Relaxed point defects in RhSBi (P213)

Each is one defect in a periodic cell, named by the atoms that it adds and removes. Nearby atoms may have rearranged, and its site needn't be the most stable one. Unless it was free, the lattice is the bulk crystal's, which may come from another functional.

One Bi vacancy (Bi15Rh16S16, charge +1), loosely relaxed in r2SCAN:
47
Lattice="6.1833 -6.1833 -6.1833 6.1833 6.1833 -6.1833 6.1833 -6.1833 6.1833" pbc="T T T"
Rh 12.508 -3.231 -9.13
Bi 10.068 -2.28 -8.475
Bi 8.472 -5.388 -6.958
Bi 8.467 0.771 -6.99
S 6.929 -2.366 -6.908
S 13.114 -2.346 -6.923
Rh 12.25 -0.158 -6.345
Rh 9.145 -2.967 -6.01
Rh 15.335 -2.972 -6.027
Rh 9.128 3.201 -6.028
Bi 5.412 -3.914 -5.386
Bi 11.583 -3.906 -5.39
S 10.021 -0.745 -5.447
Bi 5.39 2.282 -5.361
Bi 6.987 -6.959 -3.9
Bi 13.137 -6.998 -3.911
S 14.695 -3.816 -3.864
Bi 6.985 -0.802 -3.904
Bi 13.169 -0.81 -3.896
S 8.498 2.352 -3.805
S 8.616 -3.743 -3.743
Rh 15.547 -6.02 -3.265
Rh 9.371 0.27 -3.304
Rh 9.408 -6.019 -3.232
Rh 6.334 -3.253 -2.964
Rh 12.609 -3.284 -2.982
S 5.443 -5.429 -2.383
S 11.64 -5.439 -2.361
S 5.439 0.74 -2.355
S 11.612 0.691 -2.379
Bi 10.099 -8.472 -2.285
Bi 3.886 -2.294 -2.288
Bi 8.479 -5.388 -0.8
S 13.044 -2.37 -0.755
Bi 8.485 0.801 -0.826
S 6.919 -2.361 -0.744
Rh 12.238 -0.156 -0.155
Rh 6.045 -0.139 -0.163
Rh 12.235 -6.341 -0.137
Rh 9.111 -2.997 0.26
S 10.008 -6.931 0.74
S 9.99 -0.768 0.662
S 3.812 -0.747 0.742
Bi 5.387 -3.914 0.776
S 8.57 -3.87 2.338
Rh 9.396 -6.032 2.953
Rh 6.336 -3.268 3.206

One Bi vacancy (Bi15Rh16S16, charge +3), loosely relaxed in r2SCAN:
47
Lattice="6.1833 -6.1833 -6.1833 6.1833 6.1833 -6.1833 6.1833 -6.1833 6.1833" pbc="T T T"
Bi 13.149 -0.787 -10.096
Rh 12.511 -3.237 -9.124
Bi 10.068 -2.283 -8.445
Bi 8.463 0.774 -6.981
S 6.918 -2.358 -6.914
S 13.117 -2.348 -6.921
Rh 12.24 -0.178 -6.353
Rh 9.123 3.204 -5.994
Rh 9.106 -2.989 -5.923
S 10.023 -0.76 -5.459
S 10.018 -6.907 -5.445
Bi 11.596 -3.919 -5.39
Bi 5.387 2.289 -5.365
Bi 13.173 -7.007 -3.94
S 8.449 -3.905 -3.898
S 14.711 -3.824 -3.857
Bi 6.989 -0.771 -3.911
Bi 13.163 -0.82 -3.897
S 8.505 2.37 -3.797
Rh 15.568 -6.011 -3.251
Rh 9.38 0.295 -3.303
Rh 9.447 -5.874 -3.213
Rh 6.431 -3.269 -2.971
Rh 12.628 -3.313 -2.973
S 5.448 -5.43 -2.37
S 11.616 0.71 -2.388
S 5.428 0.752 -2.374
Bi 10.103 -8.446 -2.289
S 11.653 -5.467 -2.35
Bi 3.905 -2.307 -2.271
Bi 8.467 -5.371 -0.752
S 6.902 -2.359 -0.752
S 13.058 -2.38 -0.757
Bi 2.288 0.766 -0.809
Bi 8.488 0.811 -0.822
Rh 12.236 -0.157 -0.164
Rh 6.049 -0.146 -0.193
Rh 12.219 -6.348 -0.146
Rh 9.138 -9.134 0.158
Rh 9.093 -2.974 0.307
S 10.012 -6.929 0.739
S 9.995 -0.748 0.682
Bi 11.565 -10.088 0.768
Bi 5.381 -3.928 0.784
S 8.564 -3.873 2.361
Rh 9.409 -6.039 2.945
Rh 6.348 -3.257 3.199

One Bi vacancy (Bi15Rh16S16, charge -1, atomic moments summing to 1.7 μB), loosely relaxed in r2SCAN:
47
Lattice="6.1833 -6.1833 -6.1833 6.1833 6.1833 -6.1833 6.1833 -6.1833 6.1833" pbc="T T T"
Bi 10.057 -2.306 -8.475
Bi 8.478 -5.384 -6.968
Bi 14.665 -5.376 -6.987
Bi 8.483 0.775 -7.004
S 6.921 -2.369 -6.905
S 13.101 -2.359 -6.917
Rh 12.27 -0.141 -6.349
Rh 9.149 -2.967 -6.025
Rh 9.148 3.199 -6.038
Bi 5.41 -3.907 -5.384
Bi 11.569 -3.886 -5.352
S 10.018 -0.739 -5.448
Bi 6.988 -6.977 -3.902
Bi 13.144 -6.993 -3.895
Bi 6.98 -0.804 -3.905
Bi 13.144 -0.823 -3.901
S 8.616 -3.768 -3.75
S 14.732 -3.843 -3.841
S 8.494 2.336 -3.807
Rh 15.582 -6.059 -3.262
Rh 9.365 0.246 -3.281
Rh 9.397 -6.053 -3.238
Rh 12.576 -3.269 -2.96
Rh 6.327 -3.247 -2.965
Rh 6.311 2.937 -2.971
S 5.458 -5.441 -2.39
S 11.629 -5.422 -2.364
S 5.426 0.732 -2.361
S 11.608 0.7 -2.372
Bi 10.074 -8.468 -2.281
Bi 3.894 -2.308 -2.302
Bi 8.501 -5.351 -0.815
S 13.075 -2.362 -0.76
S 6.938 -2.347 -0.741
Rh 12.252 -6.324 -0.133
Rh 6.048 -0.131 -0.143
Rh 12.245 -0.149 -0.148
Rh 9.167 -9.15 0.15
Rh 9.111 -2.96 0.215
S 10.005 -6.919 0.73
S 3.82 -0.752 0.732
S 10.001 -0.773 0.664
Bi 5.412 -3.903 0.782
Bi 11.552 -3.89 0.773
S 8.536 -3.854 2.369
Rh 9.38 -6.052 2.962
Rh 6.296 -3.253 3.228

One Bi vacancy (Bi15Rh16S16, charge -3, atomic moments summing to 1.7 μB), loosely relaxed in r2SCAN:
47
Lattice="6.1833 -6.1833 -6.1833 6.1833 6.1833 -6.1833 6.1833 -6.1833 6.1833" pbc="T T T"
S 11.626 0.735 -8.561
Bi 10.061 -2.309 -8.48
Bi 8.48 -5.378 -6.978
Bi 8.496 0.777 -6.977
S 6.922 -2.363 -6.902
S 13.1 -2.361 -6.92
Rh 12.273 -0.144 -6.338
Rh 9.163 -2.963 -6.048
Rh 15.348 -2.986 -6.045
Bi 5.409 -3.915 -5.384
S 10.024 -0.762 -5.421
Bi 11.575 -3.889 -5.35
Bi 6.985 -6.969 -3.905
Bi 13.125 -6.979 -3.886
Bi 7.031 -0.821 -3.886
Bi 13.126 -0.821 -3.888
S 14.735 -3.852 -3.846
S 8.517 2.378 -3.832
S 8.614 -3.759 -3.748
Rh 9.396 0.219 -3.295
Rh 9.392 -6.051 -3.232
Rh 15.569 -6.066 -3.247
Rh 12.56 -3.26 -2.958
Rh 6.308 -3.238 -2.963
Rh 6.304 2.974 -2.982
S 5.448 0.726 -2.389
S 11.594 0.698 -2.374
Bi 10.059 -8.464 -2.285
S 11.618 -5.395 -2.345
Bi 3.889 -2.301 -2.312
Bi 8.498 -5.351 -0.815
S 13.069 -2.367 -0.769
Bi 8.493 0.768 -0.834
S 6.926 -2.353 -0.725
Rh 12.248 -0.153 -0.155
Rh 12.256 -6.334 -0.117
Rh 6.055 -0.131 -0.135
Rh 2.964 -2.956 0.123
Rh 9.135 -2.961 0.191
S 10.002 -6.935 0.723
S 10.01 -0.774 0.691
S 3.814 -0.743 0.732
Bi 5.393 -3.909 0.796
Bi 11.56 -3.899 0.776
S 8.535 -3.843 2.37
Rh 9.366 -6.058 2.956
Rh 6.28 -3.24 3.231

One Bi vacancy (Bi15Rh16S16, charge +2, atomic moments summing to 0.9 μB), loosely relaxed in r2SCAN:
47
Lattice="6.1833 -6.1833 -6.1833 6.1833 6.1833 -6.1833 6.1833 -6.1833 6.1833" pbc="T T T"
Rh 12.507 -3.233 -9.128
Bi 10.068 -2.28 -8.457
Bi 8.464 0.774 -6.99
S 6.923 -2.359 -6.91
S 13.119 -2.346 -6.922
Rh 12.25 -0.166 -6.347
Rh 9.133 -2.973 -5.961
Rh 9.129 3.202 -6.015
S 10.024 -0.744 -5.452
S 10.008 -6.919 -5.442
Bi 11.598 -3.91 -5.388
Bi 5.384 2.286 -5.363
Bi 6.974 -6.966 -3.902
Bi 13.154 -7.005 -3.926
S 8.486 -3.866 -3.87
S 14.708 -3.823 -3.862
Bi 6.986 -0.78 -3.906
Bi 13.168 -0.819 -3.895
S 8.502 2.365 -3.803
Rh 15.557 -6.017 -3.261
Rh 9.376 0.286 -3.306
Rh 9.42 -5.949 -3.218
Rh 6.379 -3.256 -2.97
Rh 12.627 -3.303 -2.971
S 11.647 -5.454 -2.357
S 5.446 -5.43 -2.375
S 5.434 0.746 -2.363
S 11.615 0.696 -2.382
Bi 10.101 -8.459 -2.287
Bi 3.897 -2.299 -2.28
Bi 8.476 -5.377 -0.768
S 13.048 -2.372 -0.753
Bi 2.291 0.781 -0.791
Bi 8.487 0.808 -0.826
S 6.916 -2.358 -0.745
Rh 12.241 -0.155 -0.158
Rh 6.049 -0.14 -0.176
Rh 12.228 -6.341 -0.14
Rh 9.149 -9.144 0.156
Rh 9.096 -2.982 0.293
S 10.013 -6.928 0.742
S 9.995 -0.759 0.665
Bi 11.582 -10.095 0.781
Bi 5.387 -3.917 0.78
S 8.565 -3.872 2.357
Rh 9.403 -6.037 2.949
Rh 6.34 -3.264 3.207

One Bi vacancy (Bi15Rh16S16, charge -2, atomic moments summing to 2.6 μB), loosely relaxed in r2SCAN:
47
Lattice="6.1833 -6.1833 -6.1833 6.1833 6.1833 -6.1833 6.1833 -6.1833 6.1833" pbc="T T T"
Bi 10.063 -2.311 -8.477
Bi 8.478 -5.379 -6.975
Bi 8.489 0.777 -6.98
S 6.917 -2.368 -6.905
S 13.098 -2.354 -6.916
Rh 12.269 -0.134 -6.338
Rh 9.145 3.219 -6.058
Rh 9.153 -2.966 -6.04
Bi 5.406 -3.91 -5.381
Bi 11.57 -3.888 -5.358
S 10.019 -0.754 -5.434
Bi 6.986 -6.977 -3.899
Bi 13.141 -6.99 -3.893
Bi 7.011 -0.819 -3.888
Bi 13.141 -0.815 -3.892
S 8.611 -3.759 -3.752
S 14.729 -3.846 -3.846
S 8.518 2.36 -3.829
Rh 9.388 0.211 -3.283
Rh 15.574 -6.061 -3.242
Rh 9.394 -6.042 -3.237
Rh 12.563 -3.263 -2.962
Rh 6.312 -3.244 -2.963
Rh 6.311 2.958 -2.97
S 5.45 -5.448 -2.38
S 11.631 -5.422 -2.357
S 5.45 0.725 -2.374
S 11.599 0.702 -2.374
Bi 10.059 -8.464 -2.294
Bi 3.889 -2.303 -2.312
Bi 8.5 -5.352 -0.815
S 13.069 -2.361 -0.764
Bi 8.486 0.779 -0.826
S 6.933 -2.347 -0.735
Rh 12.253 -6.332 -0.123
Rh 6.053 -0.128 -0.136
Rh 12.245 -0.149 -0.148
Rh 9.167 -9.163 0.139
Rh 9.121 -2.963 0.208
S 10.002 -6.93 0.725
S 10.003 -0.773 0.683
S 3.81 -0.748 0.73
Bi 5.398 -3.898 0.786
Bi 11.559 -3.896 0.78
S 8.536 -3.848 2.368
Rh 9.377 -6.051 2.958
Rh 6.291 -3.244 3.228

One Bi vacancy (Bi15Rh16S16, charge -4, atomic moments summing to 0.9 μB), loosely relaxed in r2SCAN:
47
Lattice="6.1833 -6.1833 -6.1833 6.1833 6.1833 -6.1833 6.1833 -6.1833 6.1833" pbc="T T T"
S 11.625 0.732 -8.553
Bi 10.053 -2.312 -8.483
Bi 8.48 -5.38 -6.985
Bi 8.498 0.78 -6.986
S 6.925 -2.364 -6.899
S 13.101 -2.359 -6.917
Rh 12.27 -0.145 -6.327
Rh 9.161 -2.967 -6.052
Bi 5.411 -3.922 -5.382
S 10.019 -0.769 -5.409
Bi 11.576 -3.884 -5.335
Bi 6.982 -6.972 -3.904
Bi 13.119 -6.962 -3.874
S 14.747 -3.858 -3.861
Bi 7.04 -0.821 -3.882
Bi 13.121 -0.844 -3.879
S 8.509 2.393 -3.834
S 8.613 -3.765 -3.75
Rh 15.574 -6.067 -3.253
Rh 9.399 0.247 -3.314
Rh 9.383 -6.052 -3.228
Rh 6.307 -3.235 -2.963
Rh 6.295 2.975 -2.985
Rh 12.574 -3.274 -2.95
S 5.451 0.727 -2.391
S 11.593 0.696 -2.381
Bi 10.059 -8.456 -2.291
S 11.599 -5.379 -2.327
Bi 3.889 -2.304 -2.316
Bi 8.489 -5.347 -0.813
S 13.078 -2.365 -0.774
Bi 8.497 0.765 -0.845
S 6.933 -2.355 -0.707
Rh 12.25 -0.161 -0.156
Rh 12.261 -6.334 -0.114
Rh 6.057 -0.126 -0.131
Rh 9.179 -9.172 0.127
Rh 2.963 -2.947 0.123
Rh 9.139 -2.96 0.201
S 10.001 -6.939 0.721
S 10.015 -0.79 0.673
S 3.813 -0.744 0.736
Bi 5.38 -3.912 0.806
Bi 11.565 -3.896 0.765
S 8.523 -3.852 2.363
Rh 9.361 -6.058 2.95
Rh 6.286 -3.237 3.232

One Rh vacancy (Bi16Rh15S16, charge +1), loosely relaxed in r2SCAN:
47
Lattice="6.1833 -6.1833 -6.1833 6.1833 6.1833 -6.1833 6.1833 -6.1833 6.1833" pbc="T T T"
Bi 10.045 -2.295 -8.477
S 11.621 0.735 -8.542
Bi 8.468 0.78 -6.964
S 13.116 -2.366 -6.934
S 7.03 3.785 -6.925
Rh 12.264 -0.168 -6.342
Rh 9.125 -2.975 -6.037
S 10.031 -0.771 -5.461
S 16.125 -6.933 -5.382
Bi 5.428 -3.979 -5.39
Bi 11.575 -3.884 -5.374
Bi 13.138 -6.958 -3.909
Bi 6.961 -6.932 -3.922
Bi 6.967 -0.804 -3.885
Bi 13.128 -0.79 -3.879
S 8.561 -3.794 -3.804
S 14.714 -3.838 -3.839
S 8.537 2.352 -3.837
Rh 9.384 -6.025 -3.261
Rh 15.533 -6.031 -3.217
Rh 9.397 0.152 -3.247
Rh 6.326 -3.262 -2.956
Rh 6.297 2.979 -2.989
Rh 12.503 -3.231 -2.934
S 11.624 -5.437 -2.354
S 5.426 0.756 -2.382
Bi 10.055 -8.467 -2.306
Bi 3.893 -2.324 -2.314
Bi 10.102 -2.253 -2.27
Bi 8.496 -5.392 -0.809
Bi 2.309 0.773 -0.814
Bi 8.493 0.772 -0.789
S 13.077 -8.555 -0.725
S 6.921 -2.344 -0.742
Rh 6.039 -0.12 -0.157
Rh 12.233 -6.332 -0.119
Rh 9.17 -9.165 0.13
Rh 2.995 -2.992 0.138
Rh 9.146 -2.951 0.147
S 10.003 -6.947 0.734
S 3.82 -0.769 0.716
Bi 5.416 -3.913 0.783
Bi 11.594 -3.853 0.76
S 8.53 -3.835 2.347
Rh 9.377 -6.056 2.954
Rh 6.314 -3.207 3.196
S 5.452 -5.351 3.757

One Rh vacancy (Bi16Rh15S16, charge +3), loosely relaxed in r2SCAN:
47
Lattice="6.1833 -6.1833 -6.1833 6.1833 6.1833 -6.1833 6.1833 -6.1833 6.1833" pbc="T T T"
Bi 13.156 -0.815 -10.03
Bi 10.043 -2.301 -8.476
S 11.611 0.733 -8.549
Bi 8.451 0.752 -6.964
S 13.106 -2.368 -6.921
S 7.069 3.712 -6.943
Rh 12.258 -0.174 -6.371
Rh 15.321 -2.958 -6.054
Rh 9.099 -2.964 -6.028
S 10.035 -0.776 -5.465
S 16.162 -6.906 -5.354
Bi 11.56 -3.884 -5.372
Bi 13.144 -6.959 -3.902
Bi 6.973 -0.793 -3.889
Bi 13.137 -0.784 -3.88
S 8.556 -3.802 -3.814
S 14.705 -3.827 -3.842
S 8.54 2.338 -3.831
Rh 9.395 -6.013 -3.273
Rh 15.562 -6.013 -3.219
Rh 9.411 0.169 -3.245
Rh 6.352 -3.281 -2.971
Rh 6.301 2.94 -2.976
Rh 12.5 -3.241 -2.933
S 11.605 -5.439 -2.357
S 5.418 0.741 -2.375
Bi 10.058 -8.474 -2.314
Bi 3.897 -2.31 -2.315
Bi 10.101 -2.244 -2.267
Bi 8.491 -5.383 -0.813
Bi 2.277 0.75 -0.809
Bi 8.489 0.777 -0.79
S 13.097 -8.552 -0.739
S 6.922 -2.334 -0.75
Rh 6.044 -0.135 -0.165
Rh 12.215 -6.344 -0.138
Rh 2.994 -2.975 0.147
Rh 9.161 -2.924 0.162
S 9.993 -6.944 0.725
S 3.864 -0.771 0.713
Bi 11.542 -10.049 0.787
Bi 5.421 -3.916 0.776
Bi 11.579 -3.858 0.772
S 8.534 -3.833 2.35
Rh 9.387 -6.036 2.962
Rh 6.319 -3.213 3.19
S 5.458 -5.346 3.741

One Rh vacancy (Bi16Rh15S16, charge -1), loosely relaxed in r2SCAN:
47
Lattice="6.1833 -6.1833 -6.1833 6.1833 6.1833 -6.1833 6.1833 -6.1833 6.1833" pbc="T T T"
Rh 12.491 -3.19 -9.16
Bi 10.056 -2.292 -8.474
Bi 8.487 0.792 -6.962
S 13.093 -2.356 -6.938
S 7.011 3.768 -6.947
Rh 12.265 -0.156 -6.322
Rh 9.136 -2.997 -6.051
S 10.025 -0.767 -5.457
S 16.13 -6.945 -5.377
Bi 11.577 -3.884 -5.39
Bi 5.414 2.331 -5.409
Bi 6.97 -6.942 -4.023
Bi 13.138 -6.96 -3.896
Bi 6.954 -0.805 -3.89
Bi 13.136 -0.785 -3.87
S 8.546 -3.813 -3.813
S 14.734 -3.831 -3.827
S 8.538 2.355 -3.824
Rh 9.376 -6.044 -3.235
Rh 15.533 -6.038 -3.215
Rh 9.377 0.144 -3.234
Rh 6.301 -3.228 -2.981
Rh 12.509 -3.232 -2.96
S 5.467 -5.466 -2.386
S 5.432 0.759 -2.366
Bi 10.051 -8.467 -2.289
S 11.633 -5.429 -2.349
Bi 3.902 -2.304 -2.306
Bi 10.086 -2.274 -2.278
Bi 8.489 -5.403 -0.806
Bi 2.252 0.757 -0.799
Bi 8.508 0.779 -0.782
S 13.062 -8.553 -0.722
S 6.921 -2.345 -0.747
Rh 12.25 -6.304 -0.129
Rh 6.063 -0.12 -0.142
Rh 3.006 -2.99 0.14
Rh 9.153 -2.963 0.148
Rh 9.19 -9.158 0.153
S 10.011 -6.938 0.73
S 3.826 -0.747 0.725
Bi 11.586 -10.204 0.766
Bi 5.419 -3.903 0.782
S 8.533 -3.826 2.366
Rh 9.382 -6.038 2.977
Rh 6.302 -3.205 3.197
S 5.437 -5.362 3.748

One Rh vacancy (Bi16Rh15S16, charge -3), loosely relaxed in r2SCAN:
47
Lattice="6.1833 -6.1833 -6.1833 6.1833 6.1833 -6.1833 6.1833 -6.1833 6.1833" pbc="T T T"
Bi 13.131 -0.792 -10.224
Rh 12.51 -3.184 -9.133
Bi 10.086 -2.285 -8.467
Bi 8.322 -5.387 -6.975
Bi 8.485 0.795 -6.967
S 6.896 -2.381 -6.885
S 13.101 -2.338 -6.923
S 6.99 3.766 -6.938
Rh 12.262 -0.123 -6.3
Rh 9.186 -2.994 -6.059
Rh 9.18 3.184 -6.059
S 10.014 -0.724 -5.451
S 16.115 -6.952 -5.385
Bi 11.584 -3.897 -5.413
Bi 5.423 2.327 -5.391
Bi 13.148 -6.962 -3.899
Bi 6.943 -0.811 -3.896
S 8.541 -3.84 -3.829
S 14.736 -3.824 -3.819
S 8.553 2.359 -3.82
Rh 9.368 -6.06 -3.217
Rh 15.538 -6.05 -3.21
Rh 9.366 0.137 -3.243
Rh 3.213 0.166 -3.191
Rh 6.282 -3.222 -2.992
Rh 12.491 -3.238 -2.977
S 5.475 -5.466 -2.375
S 11.636 -5.434 -2.363
S 5.439 0.733 -2.356
Bi 10.061 -8.464 -2.286
Bi 3.887 -2.275 -2.304
Bi 10.068 -2.287 -2.3
Bi 8.49 -5.418 -0.803
Bi 8.52 0.783 -0.785
S 6.929 -2.345 -0.74
Rh 12.252 -6.302 -0.136
Rh 6.085 -0.126 -0.149
Rh 9.16 -2.983 0.135
Rh 9.21 -9.157 0.154
S 10.023 -6.94 0.725
S 3.804 -0.71 0.702
Bi 11.594 -10.246 0.77
Bi 5.417 -3.883 0.788
Bi 6.962 -6.959 2.33
S 8.555 -3.824 2.373
Rh 6.309 -3.203 3.191
S 5.416 -5.379 3.736

One Rh vacancy (Bi16Rh15S16, charge +2, atomic moments summing to 0.8 μB), loosely relaxed in r2SCAN:
47
Lattice="6.1833 -6.1833 -6.1833 6.1833 6.1833 -6.1833 6.1833 -6.1833 6.1833" pbc="T T T"
Bi 13.141 -0.779 -10.084
Bi 10.047 -2.301 -8.472
S 11.619 0.735 -8.542
Bi 8.461 0.768 -6.96
S 13.115 -2.365 -6.929
S 7.051 3.747 -6.941
Rh 12.261 -0.173 -6.356
Rh 9.108 -2.969 -6.029
S 10.033 -0.774 -5.462
S 16.121 -6.922 -5.363
Bi 5.396 -3.936 -5.394
Bi 11.568 -3.885 -5.378
Bi 13.14 -6.957 -3.905
Bi 6.971 -0.799 -3.889
Bi 13.135 -0.787 -3.883
S 8.558 -3.801 -3.804
S 14.713 -3.834 -3.839
S 8.538 2.348 -3.835
Rh 9.381 -6.027 -3.259
Rh 15.553 -6.025 -3.215
Rh 9.405 0.162 -3.249
Rh 6.339 -3.269 -2.961
Rh 6.301 2.963 -2.981
Rh 12.501 -3.234 -2.938
S 11.613 -5.436 -2.36
S 5.423 0.748 -2.381
Bi 10.058 -8.475 -2.307
Bi 3.895 -2.316 -2.313
Bi 10.102 -2.247 -2.268
Bi 8.494 -5.383 -0.802
Bi 2.297 0.761 -0.815
Bi 8.488 0.779 -0.793
S 13.085 -8.554 -0.729
S 6.919 -2.338 -0.745
Rh 6.038 -0.129 -0.161
Rh 12.226 -6.336 -0.131
Rh 9.159 -9.154 0.133
Rh 2.994 -2.98 0.143
Rh 9.151 -2.934 0.154
S 10.003 -6.945 0.728
S 3.84 -0.768 0.719
Bi 5.42 -3.917 0.78
Bi 11.589 -3.852 0.765
S 8.535 -3.833 2.35
Rh 9.384 -6.047 2.955
Rh 6.318 -3.209 3.195
S 5.457 -5.349 3.746

One Rh vacancy (Bi16Rh15S16, charge -2, atomic moments summing to 0.9 μB), loosely relaxed in r2SCAN:
47
Lattice="6.1833 -6.1833 -6.1833 6.1833 6.1833 -6.1833 6.1833 -6.1833 6.1833" pbc="T T T"
Bi 13.142 -0.787 -10.218
Rh 12.493 -3.195 -9.148
Bi 10.068 -2.286 -8.47
Bi 8.484 0.799 -6.965
S 13.096 -2.344 -6.939
S 7.004 3.769 -6.95
Rh 12.268 -0.137 -6.317
Rh 9.155 -2.985 -6.046
S 10.025 -0.741 -5.459
S 16.125 -6.941 -5.379
Bi 11.579 -3.886 -5.408
Bi 5.417 2.334 -5.408
Bi 13.146 -6.962 -3.897
Bi 6.955 -0.81 -3.896
Bi 13.135 -0.779 -3.868
S 8.543 -3.834 -3.817
S 14.729 -3.828 -3.822
S 8.542 2.353 -3.818
Rh 9.372 -6.064 -3.221
Rh 15.536 -6.04 -3.209
Rh 3.201 0.141 -3.2
Rh 9.377 0.14 -3.239
Rh 6.296 -3.221 -2.986
Rh 12.492 -3.231 -2.973
S 5.477 -5.467 -2.387
S 11.636 -5.43 -2.359
S 5.435 0.735 -2.365
Bi 10.06 -8.476 -2.286
Bi 3.896 -2.302 -2.303
Bi 10.071 -2.28 -2.281
Bi 8.493 -5.4 -0.804
Bi 2.207 0.779 -0.795
Bi 8.515 0.779 -0.784
S 13.069 -8.557 -0.711
S 6.921 -2.342 -0.739
Rh 12.248 -6.302 -0.134
Rh 6.071 -0.12 -0.144
Rh 3.003 -2.992 0.138
Rh 9.153 -2.963 0.149
Rh 9.195 -9.157 0.157
S 10.014 -6.939 0.726
S 3.815 -0.729 0.716
Bi 11.587 -10.221 0.769
Bi 5.421 -3.893 0.787
S 8.549 -3.831 2.373
Rh 6.312 -3.202 3.192
S 5.434 -5.371 3.743

One interstitial Bi atom (Bi17Rh16S16, charge +1), loosely relaxed in r2SCAN:
49
Lattice="6.1833 -6.1833 -6.1833 6.1833 6.1833 -6.1833 6.1833 -6.1833 6.1833" pbc="T T T"
Bi 13.181 -0.891 -10.058
Bi 10.027 -2.396 -8.729
Bi 8.296 0.923 -7.118
S 13.138 -2.41 -6.911
S 6.912 3.798 -6.851
Bi 14.596 -5.419 -6.818
S 10.161 -0.779 -6.455
Rh 12.356 -0.167 -6.45
Rh 9.145 -2.967 -6.221
Rh 15.317 -3.012 -5.967
Rh 9.124 3.189 -5.995
S 16.181 -6.969 -5.381
Bi 5.369 -3.936 -5.358
Bi 11.583 -3.95 -5.385
Bi 5.395 2.209 -5.338
S 9.798 -1.415 -4.547
Bi 13.112 -7.072 -3.863
Bi 13.097 -0.861 -3.923
Bi 8.513 -3.927 -3.755
S 14.685 -3.859 -3.799
Bi 6.883 -0.801 -3.795
S 8.492 2.264 -3.766
Rh 15.529 -6.068 -3.282
Rh 9.473 -6.254 -3.197
Rh 9.284 0.153 -3.008
Rh 12.497 -3.285 -2.899
Rh 6.179 -3.22 -2.9
Rh 6.289 2.885 -2.927
S 5.477 -5.44 -2.429
S 11.626 -5.528 -2.333
S 5.357 0.706 -2.303
S 11.606 0.69 -2.329
Bi 10.043 -8.633 -2.224
Bi 3.803 -2.308 -2.238
Bi 10.174 -2.283 -1.982
Bi 2.267 0.731 -0.798
S 13.066 -8.591 -0.75
Bi 8.599 -5.463 -0.747
S 6.874 -2.405 -0.674
Rh 12.242 -6.386 -0.096
Rh 6.012 -0.206 -0.081
Rh 12.232 -0.182 -0.1
Rh 9.141 -3.035 0.277
S 10.013 -7.016 0.804
Bi 5.372 -3.985 0.798
S 3.82 -0.826 0.765
S 8.418 -3.985 2.357
Rh 9.324 -6.117 2.974
Rh 6.262 -3.329 3.254

One interstitial Bi atom (Bi17Rh16S16, charge +3), relaxed in r2SCAN:
49
Lattice="6.1833 -6.1833 -6.1833 6.1833 6.1833 -6.1833 6.1833 -6.1833 6.1833" pbc="T T T"
Bi 13.149 -0.873 -10.072
Bi 10.1 -2.298 -8.635
S 11.601 0.726 -8.584
Bi 14.588 -5.383 -6.966
S 13.115 -2.381 -6.995
Bi 8.487 0.748 -7.028
S 7.074 3.78 -6.823
Rh 12.23 -0.202 -6.395
Rh 9.18 -2.936 -6.261
Rh 15.33 -2.984 -6.083
Rh 9.166 3.152 -6.002
S 16.16 -6.888 -5.459
Bi 11.597 -3.892 -5.482
S 9.965 -0.828 -5.516
Bi 8.494 -4 -4.042
Bi 6.709 -0.724 -4.012
Bi 13.154 -7.023 -3.905
S 14.777 -3.9 -3.914
S 8.518 2.222 -3.828
Rh 15.597 -6.058 -3.295
Rh 9.464 -6.21 -3.195
Rh 9.242 0.016 -3.227
Rh 12.645 -3.347 -3.096
Rh 6.307 2.895 -3.004
Rh 6.19 -3.194 -2.893
S 11.628 -5.485 -2.44
Bi 10.084 -8.625 -2.312
Bi 3.754 -2.324 -2.293
S 8.411 -2.099 -2.294
S 5.392 0.745 -2.342
Bi 10.889 -1.934 -1.916
Bi 2.307 0.744 -0.913
S 13.109 -8.54 -0.816
Bi 8.451 -5.44 -0.835
S 6.6 -2.414 -0.541
Rh 12.206 -6.332 -0.271
Rh 12.249 -0.186 -0.154
Rh 5.993 -0.175 -0.125
Rh 9.029 -2.96 0.057
Bi 11.567 -10.082 0.749
S 9.988 -6.963 0.654
S 3.813 -0.791 0.732
Bi 11.538 -3.925 0.753
Bi 5.293 -4.082 0.901
Bi 7.045 -7.038 2.151
S 8.582 -3.859 2.227
Rh 9.402 -6.082 2.865
Rh 6.328 -3.268 3.221
S 5.501 -5.458 3.778

One interstitial Bi atom (Bi17Rh16S16, charge +5), loosely relaxed in r2SCAN:
49
Lattice="6.1833 -6.1833 -6.1833 6.1833 6.1833 -6.1833 6.1833 -6.1833 6.1833" pbc="T T T"
Bi 13.156 -0.813 -10.046
Bi 10.002 -2.356 -8.566
S 11.569 0.689 -8.567
Bi 8.36 0.774 -7.105
S 13.091 -2.402 -6.958
S 6.913 -2.421 -6.912
Bi 14.616 -5.331 -6.767
Rh 12.2 -0.211 -6.395
Rh 9.112 -3.038 -6.112
Rh 9.058 3.189 -5.996
S 10.024 -0.9 -5.875
Bi 5.391 -4.003 -5.365
Bi 11.548 -3.946 -5.444
Bi 13.158 -7.068 -3.961
Bi 6.348 -0.984 -4.027
Bi 13.141 -0.896 -3.979
S 8.478 -3.858 -3.858
S 14.719 -3.885 -3.864
S 8.32 2.569 -3.892
Bi 9.151 -0.436 -3.56
Rh 15.558 -6.079 -3.293
Rh 9.364 -5.974 -3.254
Rh 12.55 -3.316 -3.008
Rh 6.26 2.865 -2.982
Rh 6.211 -3.339 -2.904
Rh 10.015 1.756 -2.628
S 11.676 -5.459 -2.46
Bi 3.787 -2.363 -2.262
S 5.337 0.734 -2.33
Bi 10.159 -2.705 -2.187
Bi 10.256 -8.106 -2.079
Bi 8.375 -5.384 -0.821
S 13.077 -2.417 -0.752
Bi 2.326 0.704 -0.794
S 6.85 -2.414 -0.731
Rh 12.115 -6.383 -0.289
Rh 6.033 -0.206 -0.201
Rh 12.27 -0.261 -0.123
Rh 9.163 -9.144 0.193
Rh 9.071 -3.008 0.17
S 9.901 -6.908 0.709
S 3.853 -0.809 0.731
S 10.002 -0.812 0.717
Bi 5.323 -3.979 0.83
Bi 11.51 -3.943 0.771
S 8.47 -3.906 2.316
Rh 9.337 -6.1 2.934
Rh 6.353 -3.311 3.245
S 5.758 -5.493 3.982
